Relaxed point defects in Cu2HgGeSeS3 (Cm)

Each is one defect in a periodic cell, named by the atoms that it adds and removes. Nearby atoms may have rearranged, and its site needn't be the most stable one. Unless it was free, the lattice is the bulk crystal's, which may come from another functional.

Ge in place of one Cu atom (Cu11Ge7Hg6S18Se6, charge +1), loosely relaxed in r2SCAN:
48
Lattice="3.8917 -7.877 -5.3233 4.0042 -7.877 5.317 -7.8959 -7.877 0.0063" pbc="T T T"
S 1.905 -9.606 -4.182
S -1.774 -13.538 -4.073
Hg 1.952 -11.821 -2.791
Hg -1.969 -15.795 -2.704
Ge -1.978 -11.736 -2.727
Ge 1.798 -7.884 -2.718
Se -0.174 -19.705 -1.279
S 0.157 -15.768 -1.308
Se 3.73 -15.739 -1.267
S -3.758 -11.811 -1.323
S 4.079 -11.793 -1.333
Se -4.169 -7.872 -1.255
Se 3.716 -7.836 -1.291
Se -0.164 -11.764 -1.217
S 0.111 -7.935 -1.235
Se -0.225 -3.939 -1.222
Cu 3.761 -13.649 -0.093
Cu -3.804 -5.785 -0.059
Cu 3.972 -17.813 -0.001
Cu 0.05 -17.629 -0.002
Cu -0.046 -13.888 -0.045
Cu -3.947 -13.665 -0.022
Cu -3.94 -9.959 -0.006
Cu 3.966 -9.931 -0.023
Cu 0.045 -6.033 -0.011
Cu 0.021 -1.875 0.041
Cu -0.017 -9.755 0.108
Ge -0.058 -21.905 0.15
S 1.996 -17.881 1.144
S -1.956 -17.56 1.079
S -2.008 -13.992 1.108
S 1.993 -10.051 1.13
S -1.917 -6.118 1.147
S 1.978 -5.71 1.129
S 1.849 -13.587 1.161
S -5.912 -10.051 1.163
S -2.027 -9.68 1.189
S 5.505 -13.912 1.332
Ge -1.934 -15.788 2.469
Hg -1.808 -11.886 2.546
Hg 1.935 -7.88 2.503
Ge 1.917 -3.961 2.547
Hg 2.047 -15.713 2.604
Ge 1.964 -11.805 2.551
Ge -2.006 -7.885 2.555
Hg -1.909 -19.58 2.674
S -3.735 -15.945 3.817
S 0.237 -11.786 4.013

Ge in place of one Cu atom (Cu11Ge7Hg6S18Se6, charge +2, atomic moments summing to 0.8 μB), loosely relaxed in r2SCAN:
48
Lattice="3.8917 -7.877 -5.3233 4.0042 -7.877 5.317 -7.8959 -7.877 0.0063" pbc="T T T"
S 1.881 -9.654 -4.174
S -1.881 -13.593 -4.055
Hg 1.961 -11.845 -2.76
Ge -2.018 -11.739 -2.712
Ge 1.862 -7.93 -2.728
Hg -1.967 -15.912 -2.649
Se -0.17 -19.602 -1.34
S 0.158 -15.744 -1.3
S -3.779 -11.821 -1.303
S 4.088 -11.8 -1.323
S 0.137 -7.904 -1.29
Se 3.728 -7.851 -1.256
Se 3.719 -15.746 -1.245
Se -0.187 -11.794 -1.221
Se -4.16 -7.882 -1.249
Se -0.21 -3.952 -1.241
Ge -0.01 -21.739 0.014
Cu 3.952 -17.832 -0.005
Cu 0.031 -17.594 0.025
Cu -0.005 -13.89 0.003
Cu -3.947 -13.67 0.008
Cu 3.871 -13.655 -0.038
Cu -3.946 -9.963 0
Cu 3.95 -9.945 -0.015
Cu 0.012 -9.745 0.047
Cu 0 -6.041 0.001
Cu -3.897 -5.813 -0.029
Cu -0.032 -1.881 0.009
S 1.979 -17.902 1.145
S -1.987 -17.526 1.109
S -2.002 -13.975 1.132
S -5.95 -10.067 1.119
S 1.982 -10.051 1.141
S -2.01 -9.654 1.147
S -1.972 -6.117 1.148
S 1.956 -5.727 1.126
S 5.724 -13.946 1.233
S 1.925 -13.587 1.163
Ge -1.934 -15.758 2.504
Hg -1.758 -11.829 2.493
Hg 1.904 -7.895 2.505
Ge 1.888 -3.961 2.516
Hg 2.043 -15.735 2.587
Ge 1.962 -11.811 2.561
Ge -2.006 -7.884 2.558
Hg -1.907 -19.556 2.677
S -3.76 -15.867 3.91
S 0.233 -11.811 4.024

Ge in place of one Hg atom (Cu12Ge7Hg5S18Se6, charge +2), relaxed in r2SCAN:
48
Lattice="3.8917 -7.877 -5.3233 4.0042 -7.877 5.317 -7.8959 -7.877 0.0063" pbc="T T T"
S 1.895 -9.667 -4.21
S -2.051 -13.76 -4.061
Hg 1.991 -11.836 -2.769
Ge 1.908 -7.883 -2.842
Ge -1.953 -15.757 -2.747
Ge -2.072 -11.801 -2.686
S 0 -15.762 -1.376
Se 3.915 -7.867 -1.362
S -3.831 -11.802 -1.273
Se -0.186 -11.81 -1.255
S 4.093 -11.822 -1.311
Se -4.137 -7.881 -1.285
S 0.235 -7.882 -1.312
Se -0.158 -19.692 -1.236
Se 3.656 -15.743 -1.246
Se -0.202 -3.937 -1.245
Cu 0.059 -21.787 0.017
Cu 3.921 -17.842 -0.011
Cu -0.026 -17.606 -0.002
Cu 0.003 -13.919 -0.014
Cu -3.944 -13.693 0.002
Cu 3.956 -13.677 0.004
Cu -4.012 -9.921 0.039
Cu 3.942 -9.948 -0.012
Cu 0.005 -9.743 0.001
Cu 0.017 -6.028 -0.001
Cu -4 -5.836 0.02
Cu 0.037 -1.858 0.014
S 1.94 -17.969 1.139
S -1.991 -13.995 1.147
S 5.931 -13.971 1.113
S 1.956 -13.593 1.142
S 1.959 -10.023 1.138
S -2.009 -9.672 1.125
S -2.001 -6.108 1.111
S 1.961 -5.666 1.139
S -2.009 -17.538 1.157
S -5.946 -9.868 1.259
Ge -2.02 -7.886 2.496
Hg -1.927 -19.702 2.579
Ge -2.001 -15.765 2.555
Hg 2.082 -15.751 2.585
Hg -1.877 -11.845 2.559
Ge 1.947 -11.807 2.559
Hg 1.99 -7.881 2.616
Ge 1.972 -3.953 2.623
S -3.747 -15.755 3.992
S 0.203 -11.831 4.02

Ge in place of one Hg atom (Cu12Ge7Hg5S18Se6, charge +1, atomic moments summing to 0.8 μB), relaxed in r2SCAN:
48
Lattice="3.8917 -7.877 -5.3233 4.0042 -7.877 5.317 -7.8959 -7.877 0.0063" pbc="T T T"
S 1.895 -9.665 -4.19
S -2.046 -13.563 -4.13
Ge -1.946 -15.756 -2.876
Ge 1.917 -7.886 -2.803
Ge -2.068 -11.751 -2.733
Hg 1.976 -11.834 -2.746
S 0.032 -15.764 -1.354
Se 3.683 -15.744 -1.253
S -3.81 -11.809 -1.295
Se -0.211 -11.797 -1.252
S 4.097 -11.831 -1.312
S 0.206 -7.882 -1.319
Se 3.889 -7.877 -1.348
Se -0.191 -19.696 -1.248
Se -4.15 -7.871 -1.238
Se -0.217 -3.939 -1.249
Cu 0.045 -21.775 0.016
Cu 3.931 -17.834 -0.003
Cu -0.041 -17.606 -0.003
Cu -0.018 -13.917 -0.011
Cu -3.922 -13.7 -0.011
Cu 3.957 -13.68 0.006
Cu -3.987 -9.952 0.028
Cu 3.969 -9.949 -0.01
Cu 0.005 -9.734 0.007
Cu 0.014 -6.028 -0.001
Cu -3.966 -5.795 0.014
Cu 0.033 -1.873 0.029
S 1.935 -17.888 1.137
S 5.926 -13.979 1.129
S 1.946 -13.587 1.136
S 1.97 -10.035 1.133
S -2.006 -9.66 1.141
S -1.992 -6.11 1.132
S 1.971 -5.749 1.138
S -2.003 -17.539 1.181
S -1.989 -13.991 1.167
S -5.94 -10.062 1.211
Ge 1.945 -11.813 2.548
Ge -2.035 -7.883 2.536
Hg -1.928 -19.712 2.598
Ge -1.995 -15.762 2.58
Hg 2.052 -15.729 2.592
Hg -1.903 -11.83 2.579
Hg 2.014 -7.916 2.62
Ge 1.959 -4.012 2.588
S -3.735 -15.764 4.025
S 0.207 -11.808 4.006

Hg in place of one Cu atom (Cu23Ge12Hg13S36Se12, charge +1), relaxed in r2SCAN:
96
Lattice="-11.9002 0 -5.3106 -0.1126 7.877 -10.6402 -0.1126 -7.877 -10.6402" pbc="T T T"
Hg -10.111 -0.158 -23.937
S -7.966 0.003 -22.569
Se -4.399 -0.005 -22.51
Cu -12.065 -2.08 -21.271
Cu -8.091 -1.862 -21.264
Cu -8.151 1.857 -21.271
S -10.098 -1.752 -20.151
S -6.14 -2.179 -20.128
S -10.126 1.762 -20.137
S -6.198 2.171 -20.125
Hg -9.926 -3.946 -18.817
Ge -10.121 0.002 -18.71
Hg -6.143 -0.009 -18.732
Ge -2.267 -0.037 -18.681
Hg -10.069 3.919 -18.717
S -7.893 -3.931 -17.267
S -11.881 0.028 -17.296
S -4.02 -0.018 -17.27
S -7.939 3.937 -17.28
Se -4.315 -3.94 -17.2
Se -8.285 0.009 -17.196
Se -0.405 0.014 -17.2
Se -4.368 3.931 -17.174
Hg -11.995 -5.969 -16.023
Cu -7.965 -5.797 -15.983
Cu -8.035 -2.071 -15.951
Cu -4.144 -1.86 -15.956
Cu -4.14 1.832 -15.953
Cu -11.974 -1.744 -15.892
Cu -11.987 1.842 -15.939
Cu -8.062 2.095 -15.949
Cu -0.191 2.096 -15.949
Cu -8.062 5.775 -15.949
S -6.043 -6.119 -14.803
S -10.02 -2.164 -14.801
S -2.17 -2.165 -14.843
S -6.098 -1.776 -14.791
S -6.11 1.758 -14.807
S -10.039 2.157 -14.802
S -2.173 2.16 -14.823
S -10.054 5.672 -14.819
S -6.106 6.104 -14.801
S -9.837 -5.742 -14.661
Hg -6.064 -3.956 -13.411
Ge -2.205 -3.925 -13.43
Hg -9.997 0.008 -13.37
Ge -6.117 -0.002 -13.379
Hg -2.125 -0.007 -13.411
Ge -10.063 3.915 -13.379
Hg -6.058 3.921 -13.402
Ge -2.189 3.921 -13.401
Ge -10.033 -3.901 -13.349
S -3.918 -3.928 -11.963
Se -0.28 -3.703 -12.034
S -3.927 3.934 -11.963
S -11.801 -3.941 -11.946
Se -8.194 -3.92 -11.855
S -7.86 0.001 -11.948
Se -4.27 0.008 -11.877
S -11.808 3.94 -11.946
Se -8.217 3.942 -11.878
Se -0.336 3.898 -11.905
Cu -4.137 -5.775 -10.665
Cu -11.926 -2.094 -10.619
Cu -4.03 -2.077 -10.637
Cu -7.963 -1.844 -10.626
Cu -7.969 1.857 -10.633
Cu -11.92 2.076 -10.646
Cu -4.031 2.089 -10.629
Cu -4.052 5.77 -10.633
Cu -0.137 5.934 -10.623
S -6.012 -2.166 -9.485
S -9.951 -1.795 -9.506
S -2.079 -1.745 -9.49
S -9.971 1.75 -9.506
S -2.076 1.768 -9.495
S -6.021 2.167 -9.488
S -2.102 6.095 -9.482
S -2.281 -6.072 -9.363
Ge -6.077 -3.937 -8.069
Ge -9.97 -0.034 -8.106
Hg -5.991 0.001 -8.079
Ge -2.105 0.017 -8.06
Ge -6.038 3.932 -8.068
Hg -2.042 3.91 -8.068
Hg -2.077 -3.809 -7.977
S -11.796 -0.212 -6.779
Se -8.162 -0.008 -6.557
S -3.855 -0.001 -6.637
Se -0.262 -0.007 -6.555
Cu -4.024 -1.847 -5.314
Cu -3.961 1.848 -5.323
S -2.036 -2.206 -4.207
S -2.002 2.174 -4.187
Hg -2.132 -0.025 -2.871
Ge -6.012 -0.009 -2.742

One Cu vacancy (Cu23Ge12Hg12S36Se12, charge -1), relaxed in r2SCAN:
95
Lattice="-11.9002 0 -5.3106 -0.1126 7.877 -10.6402 -0.1126 -7.877 -10.6402" pbc="T T T"
Hg -10.176 0.123 -24.118
S -8.02 -0.009 -22.621
Se -4.393 0.01 -22.534
Cu -12.047 -2.091 -21.264
Cu -8.143 -1.845 -21.272
Cu -8.135 1.83 -21.276
S -6.157 -2.165 -20.145
S -10.103 -1.805 -20.093
S -10.118 1.751 -20.125
S -6.172 2.167 -20.124
Ge -10.133 -0.019 -18.701
Hg -6.109 -0.005 -18.709
Ge -2.26 0.013 -18.722
Hg -10.068 3.922 -18.709
Hg -10.176 -3.985 -18.624
S -7.945 -3.936 -17.289
S -11.873 -0.025 -17.26
S -3.987 -0.009 -17.257
S -7.92 3.947 -17.267
Se -4.346 -3.943 -17.205
Se -8.284 0.004 -17.194
Se -0.401 -0.009 -17.216
Se -4.299 3.948 -17.219
Cu -11.997 -1.939 -16.015
Cu -4.096 1.866 -15.958
Cu -0.173 2.079 -15.977
Cu -8.054 5.81 -15.95
Cu -11.982 6.067 -15.98
Cu -8.083 -5.768 -15.92
Cu -8.061 -2.098 -15.95
Cu -4.106 -1.869 -15.945
Cu -11.996 1.834 -15.943
Cu -8.048 2.094 -15.944
S -6.099 -6.12 -14.821
S -10.069 -5.625 -14.838
S -10.044 -2.164 -14.802
S -2.142 -2.172 -14.809
S -6.099 -1.781 -14.802
S -6.087 1.763 -14.804
S -10.038 2.176 -14.795
S -2.144 2.174 -14.8
S -10.039 5.729 -14.795
S -6.087 6.101 -14.808
Hg -6.062 -3.968 -13.387
Ge -10.045 -3.941 -13.382
Ge -2.157 -3.926 -13.364
Hg -10.018 -0.012 -13.398
Ge -6.118 -0.01 -13.385
Hg -2.108 -0.008 -13.401
Hg -6.067 3.937 -13.389
Ge -10.073 3.957 -13.384
Ge -2.167 3.952 -13.387
S -11.807 -3.934 -11.956
S -3.931 -3.943 -11.951
S -7.87 -0.003 -11.954
S -11.823 3.934 -11.951
S -3.919 3.94 -11.954
Se -8.213 -3.933 -11.861
Se -4.272 -0.001 -11.875
Se -8.229 3.935 -11.872
Se -0.328 3.941 -11.868
Se -0.391 -4.063 -11.813
Cu -4.052 -5.795 -10.597
Cu -11.934 -2.09 -10.621
Cu -4.026 -2.094 -10.618
Cu -7.978 -1.849 -10.62
Cu -7.999 1.838 -10.622
Cu -11.934 2.092 -10.607
Cu -4.042 2.087 -10.627
Cu -4.037 5.803 -10.635
S -2.084 -6.172 -9.533
S -6.022 -2.172 -9.478
S -9.968 -1.787 -9.485
S -2.068 -1.802 -9.479
S -9.976 1.747 -9.47
S -2.083 1.749 -9.482
S -6.033 2.168 -9.486
S -2.078 6.104 -9.492
Hg -2.016 -4.067 -8.146
Ge -6.055 -3.943 -8.059
Ge -10.033 -0.031 -8.051
Hg -6.01 -0.008 -8.057
Ge -2.112 -0.031 -8.068
Ge -6.083 3.945 -8.077
Hg -2.066 3.938 -8.088
Se -8.168 0.018 -6.557
S -3.861 -0.001 -6.631
Se -0.269 0.007 -6.555
S -11.711 0.059 -6.604
Cu -3.973 -1.854 -5.302
Cu -3.977 1.851 -5.3
S -2.02 -2.148 -4.15
S -2.03 2.183 -4.156
Ge -6.022 -0.004 -2.748
Hg -1.916 0.032 -2.672
